Relaxed structures from a DFT study of one Sb atom on free-standing pristine monolayer 1H-MoSe2

They can include metastable forms and reference structures, such as a clean host or a free molecule. Learned potentials proposed many of the starting structures, and made any amorphous part.

A slab (Mo27SbSe54, net moment 1 μB), relaxed in r2SCAN+rVV10:
82
Lattice="14.8664 8.5831 0 -14.8664 8.5831 0 0 0 17" pbc="T T F"
Se -6.61 3.816 5.617
Se -3.309 3.829 5.603
Se 0.005 3.828 5.603
Se 3.306 3.816 5.616
Se 6.61 3.816 5.616
Se -11.566 6.677 5.621
Se -8.261 6.677 5.616
Se -4.958 6.68 5.616
Se -1.652 6.675 5.619
Se 1.654 6.68 5.615
Se 4.957 6.677 5.616
Se 8.262 6.677 5.621
Se -13.201 9.533 5.598
Se -9.906 9.537 5.616
Se -6.607 9.538 5.618
Se -3.304 9.536 5.617
Se 0 9.536 5.617
Se 3.303 9.537 5.618
Se 6.603 9.537 5.616
Se 9.896 9.533 5.598
Se 13.215 9.534 5.638
Se -4.957 12.395 5.617
Se -1.652 12.397 5.621
Se 1.653 12.395 5.617
Se 4.953 12.399 5.617
Se -3.307 15.252 5.612
Se 0.004 15.252 5.611
Mo 0.042 1.923 7.255
Mo -8.262 4.77 7.274
Mo -4.956 4.773 7.272
Mo -1.652 4.761 7.27
Mo 1.652 4.773 7.272
Mo 4.958 4.77 7.274
Mo -13.222 7.637 7.275
Mo -9.91 7.632 7.275
Mo -6.609 7.63 7.275
Mo -3.306 7.63 7.276
Mo 0.002 7.629 7.275
Mo 3.305 7.629 7.275
Mo 6.607 7.631 7.275
Mo 9.918 7.637 7.275
Mo -11.562 10.486 7.271
Mo -8.258 10.493 7.275
Mo -4.955 10.49 7.277
Mo -1.652 10.487 7.276
Mo 1.651 10.489 7.276
Mo 4.954 10.492 7.276
Mo 8.258 10.487 7.271
Mo 11.521 10.507 7.253
Mo 3.302 13.35 7.277
Mo -6.605 13.35 7.276
Mo -3.31 13.35 7.276
Mo 0.006 13.351 7.276
Mo -1.651 16.175 7.276
Se -1.652 0.96 8.88
Se 1.651 0.96 8.936
Se -6.609 3.815 8.93
Se -3.311 3.812 8.931
Se 0.007 3.813 8.931
Se 3.305 3.815 8.929
Se 6.608 3.817 8.934
Se -11.567 6.68 8.932
Se -8.261 6.676 8.934
Se -4.958 6.677 8.933
Se -1.652 6.669 8.93
Se 1.654 6.676 8.933
Se 4.957 6.676 8.933
Se 8.263 6.68 8.932
Se -9.911 9.538 8.932
Se -6.608 9.537 8.934
Se -3.303 9.535 8.935
Se -0.001 9.535 8.935
Se 3.304 9.536 8.934
Se 6.607 9.538 8.933
Se 9.913 9.544 8.936
Se -4.957 12.395 8.936
Se -1.652 12.396 8.932
Se 1.654 12.395 8.936
Se 4.955 12.399 8.934
Se -3.307 15.252 8.94
Se 0.004 15.252 8.94
Sb 13.212 9.464 11.402

A slab (Mo27SbSe54, net moment 1 μB), relaxed in r2SCAN+rVV10:
82
Lattice="14.8664 8.5831 0 -14.8664 8.5831 0 0 0 17" pbc="T T F"
Se -1.652 0.953 5.371
Se 1.649 0.953 5.371
Se -6.61 3.815 5.367
Se -3.305 3.817 5.366
Se -0.001 3.811 5.372
Se 3.303 3.817 5.366
Se 6.608 3.816 5.367
Se -11.567 6.678 5.372
Se -8.262 6.677 5.368
Se -4.958 6.676 5.366
Se -1.653 6.674 5.368
Se 1.65 6.674 5.368
Se 4.955 6.676 5.366
Se 8.26 6.677 5.368
Se 11.564 6.677 5.372
Se -9.91 9.536 5.366
Se -6.608 9.537 5.366
Se -3.305 9.536 5.366
Se -0.001 9.535 5.366
Se 3.302 9.536 5.366
Se 6.605 9.537 5.366
Se 9.908 9.536 5.366
Se -4.955 12.399 5.368
Se -1.655 12.396 5.365
Se 1.652 12.396 5.366
Se 4.952 12.399 5.368
Se -0.001 15.261 5.371
Mo -3.31 1.91 7.02
Mo -0.001 1.906 7.032
Mo 3.307 1.91 7.02
Mo -8.261 4.769 7.025
Mo -4.958 4.77 7.024
Mo -1.654 4.767 7.027
Mo 1.651 4.767 7.027
Mo 4.956 4.77 7.024
Mo 8.259 4.769 7.026
Mo -13.217 7.63 7.032
Mo -9.913 7.631 7.027
Mo -6.609 7.63 7.025
Mo -3.305 7.629 7.025
Mo -0.001 7.628 7.025
Mo 3.303 7.629 7.025
Mo 6.606 7.63 7.025
Mo 9.91 7.631 7.027
Mo 13.214 7.63 7.032
Mo -8.259 10.491 7.024
Mo -4.956 10.491 7.025
Mo -1.653 10.489 7.024
Mo 1.651 10.489 7.024
Mo 4.953 10.491 7.025
Mo 8.256 10.491 7.024
Mo -0.001 13.346 7.02
Mo -3.304 13.351 7.027
Mo 3.301 13.352 7.027
Se -1.659 0.957 8.686
Se 1.656 0.957 8.686
Se -6.609 3.815 8.682
Se -3.308 3.816 8.683
Se -0.001 3.816 8.689
Se 3.305 3.815 8.683
Se 6.607 3.815 8.683
Se -11.563 6.675 8.689
Se -8.26 6.676 8.683
Se -4.957 6.676 8.683
Se -1.654 6.676 8.684
Se 1.651 6.676 8.684
Se 4.955 6.676 8.683
Se 8.258 6.677 8.684
Se 11.561 6.675 8.688
Se -9.91 9.539 8.683
Se -6.608 9.537 8.683
Se -3.305 9.536 8.683
Se -0.001 9.536 8.682
Se 3.302 9.536 8.683
Se 6.605 9.537 8.683
Se 9.908 9.539 8.683
Se -4.956 12.397 8.684
Se -1.652 12.395 8.683
Se 1.649 12.395 8.683
Se 4.954 12.397 8.684
Se -0.001 15.252 8.686
Sb -0.002 0.002 11.635

A slab (Mo27SbSe54, net moment 1 μB), relaxed in r2SCAN+rVV10:
82
Lattice="14.8664 8.5831 0 -14.8664 8.5831 0 0 0 17" pbc="T T F"
Se -1.652 0.954 5.292
Se 1.65 0.954 5.293
Se -6.609 3.815 5.291
Se -3.305 3.815 5.291
Se -0.001 3.813 5.293
Se 3.304 3.815 5.29
Se 6.607 3.815 5.291
Se -11.564 6.675 5.291
Se -8.261 6.676 5.291
Se -4.957 6.676 5.291
Se -1.653 6.675 5.291
Se 1.651 6.675 5.291
Se 4.955 6.676 5.291
Se 8.259 6.676 5.291
Se 11.562 6.675 5.291
Se -9.912 9.537 5.291
Se -6.608 9.537 5.291
Se -3.305 9.537 5.291
Se -0.001 9.536 5.291
Se 3.303 9.537 5.291
Se 6.606 9.537 5.291
Se 9.91 9.537 5.291
Se -4.956 12.398 5.291
Se -1.653 12.397 5.291
Se 1.651 12.397 5.291
Se 4.954 12.398 5.291
Se -0.001 15.258 5.29
Mo -3.306 1.909 6.948
Mo 3.304 1.909 6.948
Mo -8.261 4.769 6.949
Mo -4.957 4.769 6.949
Mo -1.655 4.769 6.948
Mo 1.653 4.769 6.948
Mo 4.955 4.769 6.949
Mo 8.259 4.769 6.949
Mo -9.913 7.63 6.949
Mo -6.609 7.63 6.949
Mo -3.305 7.629 6.949
Mo -0.001 7.628 6.949
Mo 3.303 7.63 6.949
Mo 6.607 7.63 6.949
Mo 9.911 7.63 6.949
Mo 13.214 7.628 6.948
Mo -8.26 10.491 6.949
Mo -4.956 10.49 6.949
Mo -1.653 10.49 6.949
Mo 1.651 10.49 6.949
Mo 4.955 10.49 6.949
Mo 8.258 10.491 6.949
Mo -3.305 13.351 6.949
Mo -0.001 13.35 6.949
Mo 3.303 13.351 6.949
Mo 1.65 16.211 6.948
Mo -0.001 1.907 6.953
Se -6.609 3.815 8.607
Se -3.306 3.816 8.609
Se -0.001 3.817 8.607
Se 3.304 3.816 8.609
Se 6.607 3.815 8.607
Se -11.564 6.675 8.607
Se -8.261 6.676 8.607
Se -4.957 6.676 8.607
Se -1.653 6.676 8.607
Se 1.651 6.676 8.607
Se 4.955 6.676 8.607
Se 8.259 6.676 8.607
Se 11.562 6.675 8.607
Se -13.214 9.536 8.607
Se -9.912 9.537 8.607
Se -6.608 9.537 8.607
Se -3.305 9.537 8.607
Se -0.001 9.536 8.607
Se 3.303 9.537 8.607
Se 6.606 9.537 8.607
Se 9.91 9.537 8.607
Se 13.211 9.535 8.607
Se -4.956 12.398 8.607
Se -1.653 12.397 8.607
Se 1.651 12.397 8.607
Se 4.954 12.398 8.607
Se -0.001 15.257 8.609
Sb -0.012 1.908 11.71

A slab (Mo27SbSe54, net moment 1 μB), relaxed in r2SCAN+rVV10:
82
Lattice="14.8664 8.5831 0 -14.8664 8.5831 0 0 0 17" pbc="T T F"
Se -0.461 14.983 6.469
Se 1.684 1.205 6.825
Se -3.271 3.774 6.847
Se 6.549 3.798 6.847
Se 0.001 3.906 6.822
Se 3.301 4.071 6.752
Se -8.044 6.547 6.754
Se -11.337 6.579 6.827
Se -4.895 6.623 6.837
Se 8.186 6.644 6.834
Se 11.398 6.601 6.831
Se -1.651 6.689 6.837
Se 1.624 6.777 6.834
Se 4.94 6.758 6.835
Se -6.651 9.495 6.847
Se -3.368 9.491 6.836
Se 6.617 9.534 6.837
Se 9.912 9.49 6.834
Se -0.042 9.56 6.837
Se 3.283 9.585 6.85
Se -5.054 12.34 6.835
Se -1.793 12.291 6.837
Se 8.33 12.326 6.835
Se 5.025 12.358 6.829
Se -10.001 9.486 6.911
Se 13.23 9.494 6.875
Se 1.624 12.423 6.873
Mo -0.037 2.045 8.498
Mo 3.283 2.356 8.502
Mo -8.155 4.707 8.504
Mo -4.913 4.721 8.503
Mo 8.188 4.74 8.504
Mo -1.64 4.794 8.502
Mo 1.651 4.894 8.502
Mo 4.934 4.867 8.504
Mo -9.539 7.387 8.504
Mo -6.536 7.562 8.505
Mo -3.299 7.604 8.505
Mo 6.586 7.649 8.503
Mo 9.813 7.59 8.501
Mo -0.026 7.674 8.504
Mo 3.284 7.691 8.503
Mo -11.824 8.436 8.502
Mo -5.016 10.443 8.505
Mo -1.735 10.424 8.505
Mo 8.284 10.446 8.502
Mo 11.559 10.441 8.499
Mo -8.288 10.474 8.505
Mo 1.605 10.51 8.504
Mo 4.98 10.489 8.503
Mo -3.428 13.28 8.503
Mo -0.188 13.266 8.502
Mo 3.385 13.253 8.502
Sb 0.833 15.755 8.499
Mo -1.823 16.077 8.5
Se -10.003 9.486 10.096
Se 13.23 9.495 10.122
Se 1.624 12.424 10.132
Se 1.682 1.205 10.174
Se -3.27 3.772 10.155
Se 6.549 3.799 10.162
Se 0.001 3.903 10.179
Se -11.339 6.579 10.175
Se -4.895 6.621 10.172
Se 8.188 6.645 10.171
Se 11.4 6.604 10.171
Se -1.651 6.686 10.169
Se 1.624 6.776 10.172
Se 4.941 6.758 10.172
Se -6.651 9.495 10.163
Se -3.367 9.491 10.175
Se 6.618 9.535 10.169
Se 9.914 9.491 10.167
Se -0.041 9.56 10.172
Se 3.284 9.585 10.158
Se -5.053 12.342 10.173
Se -1.792 12.294 10.17
Se 8.33 12.325 10.171
Se 5.025 12.358 10.178
Se 3.3 4.07 10.253
Se -8.045 6.546 10.255
Se -0.459 14.989 10.531

A slab (Mo27SbSe54, net moment 1 μB), relaxed in r2SCAN+rVV10:
82
Lattice="14.8664 8.5831 0 -14.8664 8.5831 0 0 0 17" pbc="T T F"
Se 12.758 9.263 6.469
Se -9.703 9.416 6.749
Se 0.031 4.08 6.825
Se -11.501 6.647 6.828
Se -8.192 6.612 6.832
Se -4.923 6.642 6.846
Se 8.158 6.626 6.83
Se 4.896 6.668 6.842
Se -1.653 6.783 6.816
Se 1.648 6.943 6.75
Se -13 9.45 6.826
Se -6.551 9.492 6.833
Se 6.534 9.515 6.832
Se 9.743 9.467 6.826
Se -3.307 9.559 6.834
Se -0.029 9.648 6.83
Se 3.288 9.628 6.831
Se -8.306 12.364 6.842
Se -5.022 12.361 6.829
Se -1.696 12.428 6.831
Se 4.963 12.406 6.833
Se 8.262 12.36 6.834
Se 1.63 12.454 6.845
Se -3.444 15.161 6.836
Se -3.284 3.775 6.882
Se 3.21 3.773 6.908
Se -0.029 15.286 6.866
Sb -0.833 1.477 8.5
Mo 1.385 2.725 8.5
Mo -4.959 4.727 8.5
Mo 4.925 4.76 8.5
Mo -1.685 4.934 8.5
Mo 1.63 5.228 8.5
Mo 13.037 7.548 8.5
Mo -9.813 7.577 8.5
Mo -6.567 7.591 8.5
Mo 6.534 7.609 8.5
Mo 9.783 7.564 8.5
Mo -3.294 7.666 8.5
Mo 3.283 7.738 8.5
Mo -0.002 7.768 8.5
Mo -11.199 10.256 8.5
Mo 11.385 10.347 8.5
Mo -8.194 10.433 8.5
Mo -4.955 10.475 8.5
Mo -1.681 10.544 8.5
Mo 4.932 10.52 8.5
Mo 8.162 10.459 8.5
Mo 1.631 10.561 8.5
Mo -6.67 13.311 8.5
Mo -3.389 13.292 8.5
Mo 6.631 13.315 8.5
Mo -0.05 13.377 8.5
Mo 3.324 13.36 8.5
Mo 1.717 16.123 8.5
Se -3.284 3.775 10.117
Se 3.21 3.773 10.092
Se -0.029 15.286 10.133
Se 0.03 4.08 10.175
Se -11.501 6.647 10.171
Se -8.192 6.612 10.167
Se -4.923 6.642 10.153
Se 8.158 6.626 10.169
Se 4.896 6.668 10.157
Se -1.653 6.783 10.183
Se 1.648 6.944 10.249
Se -13 9.449 10.174
Se -6.551 9.492 10.166
Se 6.534 9.515 10.167
Se 9.743 9.467 10.174
Se -3.307 9.559 10.165
Se -0.029 9.648 10.169
Se 3.288 9.628 10.168
Se -8.306 12.364 10.158
Se -5.022 12.361 10.17
Se -1.696 12.428 10.168
Se 4.963 12.406 10.166
Se 8.262 12.36 10.166
Se 1.63 12.454 10.154
Se -3.444 15.161 10.163
Se -9.703 9.416 10.25
Se 12.757 9.263 10.531

A slab (Mo27SbSe54, net moment 1 μB), relaxed in r2SCAN+rVV10:
82
Lattice="14.8664 8.5831 0 -14.8664 8.5831 0 0 0 17" pbc="T T F"
Se 3.691 14.869 6.285
Se -8.025 6.541 6.618
Se -6.658 9.518 6.735
Se 5.066 12.255 6.734
Se 6.528 3.777 6.785
Se -4.879 6.637 6.776
Se 8.248 6.649 6.817
Se -1.649 6.703 6.835
Se 4.935 6.662 6.822
Se -10.193 9.419 6.793
Se -3.32 9.549 6.764
Se -0.016 9.544 6.804
Se 3.307 9.512 6.792
Se 6.642 9.48 6.793
Se 8.358 12.304 6.779
Se -4.983 12.404 6.786
Se -1.662 12.436 6.835
Se 1.591 12.374 6.775
Se 1.479 1.312 6.915
Se -3.264 3.778 6.893
Se -0.058 3.922 6.942
Se 3.24 3.876 6.877
Se 1.631 6.697 6.856
Se 9.959 9.497 6.877
Se -3.292 15.264 6.873
Se 0.136 15.317 6.999
Se -1.627 0.943 7.092
Mo -12.224 7.873 7.772
Mo -9.654 7.366 8.271
Mo 3.371 13.286 8.298
Mo -8.162 4.713 8.38
Mo -6.563 7.591 8.387
Mo -8.34 10.416 8.399
Mo 4.988 10.437 8.441
Mo -5.002 10.473 8.405
Mo -1.692 10.495 8.447
Mo 1.664 10.492 8.443
Mo -6.662 13.304 8.444
Mo -4.939 4.753 8.477
Mo 4.931 4.772 8.494
Mo 3.298 7.648 8.484
Mo 6.596 7.606 8.47
Mo 9.873 7.578 8.521
Mo -3.308 7.666 8.451
Mo -0.015 7.677 8.497
Mo 8.265 10.437 8.479
Mo -3.357 13.339 8.496
Mo -0.005 13.282 8.539
Mo 3.213 2.069 8.595
Mo -1.696 4.871 8.569
Mo 1.621 4.862 8.583
Mo 11.508 10.497 8.61
Mo -1.804 16.105 8.7
Mo -0.1 2.208 8.76
Sb -14.139 8.249 9.405
Se -11.469 6.687 9.822
Se -9.94 9.357 9.992
Se -6.667 9.504 10.04
Se 4.988 12.399 10.027
Se -8.149 6.592 10.075
Se 8.19 6.602 10.134
Se -4.953 6.695 10.097
Se 4.953 6.689 10.14
Se 6.598 9.508 10.133
Se -3.365 9.562 10.096
Se -0.009 9.596 10.118
Se 3.316 9.561 10.12
Se -8.296 12.294 10.091
Se -5.032 12.335 10.102
Se -1.725 12.323 10.145
Se 1.741 12.401 10.071
Se 8.266 12.361 10.11
Se -3.358 3.872 10.213
Se -1.696 6.807 10.175
Se 1.648 6.793 10.187
Se 9.831 9.487 10.196
Se 3.327 3.954 10.254
Se -0.087 4.114 10.337
Se 11.382 6.577 10.265
Se 13.05 9.589 10.357
Se -0.3 14.9 10.574
Se 1.642 1.568 10.715

A slab (Mo27SbSe54, net moment 1 μB), relaxed in r2SCAN+rVV10:
82
Lattice="14.8664 8.5831 0 -14.8664 8.5831 0 0 0 17" pbc="T T F"
Se 3.277 14.668 6.195
Se 1.674 1.203 7.124
Se 4.943 6.67 7.145
Se -10.035 9.449 7.14
Se -3.354 9.513 7.139
Se -0.045 9.517 7.123
Se 3.308 9.519 7.105
Se 6.629 9.51 7.121
Se 1.525 12.344 7.073
Se 5.066 12.324 7.074
Se -5.014 12.373 7.149
Se -1.756 12.358 7.132
Se -6.57 3.803 7.155
Se -3.298 3.798 7.191
Se -0.026 3.879 7.183
Se 3.301 3.867 7.192
Se 11.472 6.648 7.152
Se -8.202 6.691 7.188
Se -4.943 6.656 7.165
Se -1.669 6.68 7.159
Se 1.636 6.684 7.155
Se 8.222 6.66 7.151
Se -6.643 9.502 7.188
Se 9.919 9.524 7.175
Se -8.3 12.364 7.166
Se -0.166 15.163 7.171
Se 13.214 9.52 7.282
Mo -11.895 7.668 7.88
Mo 3.32 13.313 8.571
Mo 1.643 10.475 8.747
Mo -8.231 4.767 8.791
Mo -4.943 4.762 8.835
Mo -1.67 4.808 8.849
Mo 4.949 4.793 8.834
Mo 8.218 4.753 8.81
Mo -3.311 7.626 8.818
Mo -0.015 7.643 8.806
Mo 3.295 7.644 8.795
Mo 6.583 7.631 8.802
Mo 9.849 7.604 8.832
Mo -8.3 10.47 8.844
Mo -4.989 10.475 8.814
Mo -1.712 10.464 8.79
Mo 4.973 10.467 8.764
Mo 8.25 10.469 8.806
Mo -0.101 13.224 8.803
Mo -3.388 13.327 8.823
Mo 3.333 2.033 8.897
Mo -0.023 2.099 8.93
Mo 1.637 4.818 8.853
Mo 13.007 7.518 8.906
Mo -6.549 7.597 8.864
Mo 11.526 10.493 8.868
Mo -9.615 7.697 8.979
Sb 0.803 16.676 9.256
Se -11.519 6.677 10.142
Se 1.694 12.412 10.337
Se -0.003 9.563 10.434
Se 3.299 9.563 10.428
Se 4.903 12.419 10.354
Se -3.318 3.825 10.511
Se 3.319 3.931 10.539
Se -4.904 6.655 10.51
Se -1.657 6.724 10.488
Se 1.646 6.742 10.479
Se 4.939 6.712 10.473
Se 8.192 6.659 10.475
Se -6.614 9.532 10.489
Se -3.334 9.525 10.472
Se 6.584 9.54 10.457
Se 9.861 9.521 10.494
Se 13.139 9.544 10.547
Se -1.75 12.311 10.476
Se -8.268 12.389 10.483
Se -5.021 12.367 10.479
Se 8.251 12.367 10.462
Se -0.042 3.965 10.571
Se -8.111 6.576 10.607
Se 11.393 6.607 10.552
Se -9.871 9.6 10.586
Se -0.276 14.954 10.721
Se 1.691 1.345 10.805

A slab (Mo27SbSe54, net moment 1 μB), relaxed in r2SCAN+rVV10:
82
Lattice="14.8664 8.5831 0 -14.8664 8.5831 0 0 0 17" pbc="T T F"
Se -12.832 9.134 6.283
Se -9.681 9.387 6.616
Se -8.314 12.364 6.733
Se 3.41 15.102 6.731
Se 3.018 3.682 6.792
Se -8.163 6.567 6.777
Se 4.872 6.623 6.784
Se 8.228 6.668 6.783
Se 11.549 6.7 6.831
Se -6.535 9.483 6.774
Se -3.304 9.548 6.833
Se 3.28 9.508 6.82
Se 6.593 9.496 6.815
Se 4.987 12.326 6.791
Se -4.976 12.395 6.761
Se -1.671 12.39 6.801
Se 1.652 12.359 6.789
Se -0.065 15.221 6.772
Se -0.177 4.158 6.916
Se -4.919 6.623 6.893
Se 1.584 6.722 6.877
Se -1.713 6.768 6.942
Se -0.025 9.542 6.854
Se 9.92 9.528 6.872
Se 8.303 12.344 6.876
Se -1.519 0.998 6.998
Se -3.283 3.79 7.092
Mo 0.988 2.137 7.773
Mo -11.309 10.213 8.27
Mo 1.716 16.133 8.295
Mo 4.872 4.679 8.397
Mo -9.818 7.559 8.378
Mo 6.549 7.567 8.442
Mo -8.218 10.437 8.385
Mo -4.964 10.513 8.449
Mo -6.657 13.32 8.402
Mo -3.347 13.342 8.444
Mo 0.009 13.339 8.439
Mo 3.332 13.284 8.438
Mo -6.594 7.6 8.475
Mo 3.276 7.619 8.493
Mo 9.854 7.602 8.493
Mo 8.218 10.425 8.52
Mo -1.67 10.524 8.495
Mo 1.643 10.495 8.482
Mo 4.941 10.453 8.468
Mo 6.609 13.283 8.478
Mo -1.661 16.129 8.536
Mo -5.014 4.761 8.609
Mo 1.558 4.915 8.595
Mo -3.351 7.717 8.568
Mo -0.035 7.708 8.582
Mo 11.408 10.368 8.699
Mo -1.755 5.054 8.761
Sb -0.926 2.513 9.406
Se -13.124 9.532 9.822
Se 3.272 3.62 9.991
Se -11.534 6.662 10.024
Se -8.321 12.35 10.038
Se -8.257 6.625 10.108
Se 4.916 6.557 10.089
Se 8.18 6.598 10.099
Se -9.804 9.438 10.073
Se 6.535 9.448 10.132
Se -6.608 9.542 10.095
Se 3.298 9.536 10.138
Se -5.02 12.409 10.093
Se -1.665 12.443 10.114
Se 1.66 12.408 10.116
Se 4.941 12.355 10.131
Se -3.381 15.17 10.142
Se 0.085 15.247 10.067
Se -5.014 6.719 10.212
Se -0.008 9.641 10.185
Se -3.352 9.654 10.173
Se 8.175 12.333 10.195
Se 1.672 6.801 10.253
Se -1.742 6.961 10.337
Se 9.727 9.423 10.263
Se -3.473 3.852 10.357
Se 12.91 9.162 10.573
Se -0.013 4.415 10.717

A slab (Mo27SbSe54, net moment 1 μB), relaxed in r2SCAN+rVV10:
82
Lattice="14.8664 8.5831 0 -14.8664 8.5831 0 0 0 17" pbc="T T F"
Se -1.668 0.962 5.298
Se 1.636 0.96 5.301
Se -6.624 3.823 5.299
Se -3.32 3.823 5.299
Se -0.017 3.822 5.299
Se 3.288 3.822 5.299
Se 6.592 3.823 5.299
Se -11.58 6.684 5.301
Se -8.276 6.685 5.299
Se -4.972 6.684 5.299
Se -1.668 6.684 5.299
Se 1.636 6.683 5.299
Se 4.939 6.684 5.299
Se 8.243 6.684 5.299
Se 11.547 6.685 5.299
Se -9.927 9.545 5.299
Se -6.623 9.545 5.299
Se -3.319 9.545 5.299
Se -0.016 9.544 5.299
Se 3.288 9.544 5.299
Se 6.591 9.545 5.299
Se 9.894 9.545 5.299
Se -4.971 12.406 5.299
Se -1.667 12.405 5.299
Se 1.636 12.405 5.298
Se 4.939 12.405 5.299
Se -0.015 15.267 5.301
Mo -3.321 1.916 6.957
Mo -0.018 1.915 6.957
Mo 3.289 1.915 6.957
Mo -8.276 4.777 6.957
Mo -4.972 4.777 6.957
Mo -1.668 4.777 6.957
Mo 1.636 4.776 6.957
Mo 4.94 4.777 6.957
Mo 8.243 4.777 6.957
Mo -13.231 7.637 6.962
Mo -9.926 7.639 6.956
Mo -6.623 7.638 6.957
Mo -3.32 7.637 6.957
Mo -0.016 7.637 6.957
Mo 3.288 7.637 6.957
Mo 6.591 7.637 6.957
Mo 9.894 7.638 6.957
Mo 13.197 7.639 6.956
Mo -8.274 10.499 6.957
Mo -4.971 10.499 6.957
Mo -1.668 10.498 6.957
Mo 1.636 10.497 6.957
Mo 4.939 10.498 6.957
Mo 8.243 10.499 6.957
Mo -3.319 13.36 6.957
Mo -0.015 13.357 6.956
Mo 3.287 13.358 6.957
Se -1.67 0.963 8.617
Se 1.636 0.964 8.616
Se -6.624 3.823 8.615
Se -3.321 3.823 8.615
Se -0.017 3.823 8.615
Se 3.288 3.823 8.615
Se 6.592 3.823 8.615
Se -11.577 6.682 8.615
Se -8.274 6.684 8.615
Se -4.972 6.684 8.615
Se -1.668 6.684 8.615
Se 1.636 6.683 8.615
Se 4.939 6.684 8.615
Se 8.243 6.684 8.615
Se 11.546 6.684 8.615
Se -9.925 9.546 8.617
Se -6.623 9.545 8.615
Se -3.32 9.545 8.615
Se -0.016 9.544 8.615
Se 3.288 9.544 8.615
Se 6.591 9.545 8.615
Se 9.894 9.545 8.615
Se -4.971 12.406 8.614
Se -1.668 12.405 8.615
Se 1.636 12.404 8.617
Se 4.94 12.405 8.615
Se -0.019 15.265 8.614
Sb 1.62 16.183 11.702

A slab (Mo27SbSe54, net moment 1 μB), relaxed in r2SCAN+rVV10:
82
Lattice="14.8664 8.5831 0 -14.8664 8.5831 0 0 0 17" pbc="T T F"
Sb -1.236 15.991 6.038
Se 0.758 14.835 6.956
Se 1.674 1.005 7.446
Se -1.672 12.374 7.445
Se -1.753 1.185 7.474
Se -0.002 3.895 7.545
Se -11.343 6.656 7.502
Se 11.326 6.67 7.473
Se 1.791 12.239 7.502
Se -5.013 12.382 7.544
Se -6.605 3.838 7.642
Se 6.597 3.831 7.595
Se -3.349 3.892 7.601
Se 3.315 3.853 7.568
Se -8.197 6.676 7.612
Se -4.957 6.699 7.623
Se -1.658 6.698 7.596
Se 1.662 6.699 7.6
Se 4.948 6.687 7.623
Se 8.182 6.698 7.6
Se -6.61 9.538 7.599
Se -3.319 9.529 7.567
Se 0.02 9.514 7.565
Se 3.347 9.504 7.612
Se 6.601 9.545 7.642
Se -9.869 9.553 7.565
Se 9.84 9.592 7.608
Se 5.027 12.371 7.597
Mo -13.131 7.615 9
Mo 13.071 7.728 8.984
Mo 0.067 13.307 9
Mo -0.003 1.928 9.119
Mo -3.309 13.365 9.118
Mo 3.301 1.913 9.177
Mo -1.66 4.791 9.247
Mo 1.651 4.782 9.232
Mo 8.249 4.786 9.246
Mo -9.855 7.649 9.241
Mo 9.833 7.661 9.25
Mo -4.955 10.507 9.231
Mo -1.645 10.512 9.177
Mo 1.676 10.454 9.241
Mo 3.345 13.342 9.186
Mo -3.358 1.981 9.251
Mo -8.247 4.787 9.29
Mo -4.962 4.81 9.297
Mo 4.95 4.773 9.262
Mo -0.002 7.639 9.251
Mo 3.302 7.625 9.285
Mo 6.581 7.636 9.296
Mo -6.592 7.655 9.284
Mo -3.298 7.654 9.262
Mo -8.255 10.509 9.251
Mo 4.958 10.492 9.29
Mo 8.238 10.517 9.302
Se -0.052 15.303 10.492
Se -1.598 12.474 10.75
Se -11.604 6.702 10.801
Se 11.59 6.702 10.766
Se -13.242 9.473 10.75
Se 13.217 9.522 10.767
Se 1.621 12.442 10.801
Se -3.297 3.845 10.936
Se 0.003 3.772 10.855
Se 3.281 3.784 10.882
Se 6.612 3.824 10.915
Se -8.255 6.707 10.942
Se -4.938 6.722 10.948
Se -1.646 6.689 10.915
Se 1.633 6.666 10.919
Se 4.937 6.66 10.948
Se 8.249 6.676 10.935
Se 3.292 9.54 10.942
Se -9.938 9.562 10.883
Se -6.596 9.58 10.919
Se -3.276 9.593 10.881
Se -0.023 9.57 10.883
Se 9.907 9.553 10.933
Se -4.904 12.439 10.854
Se 4.932 12.426 10.921
Se -6.61 3.843 10.962
Se 6.594 9.546 10.962
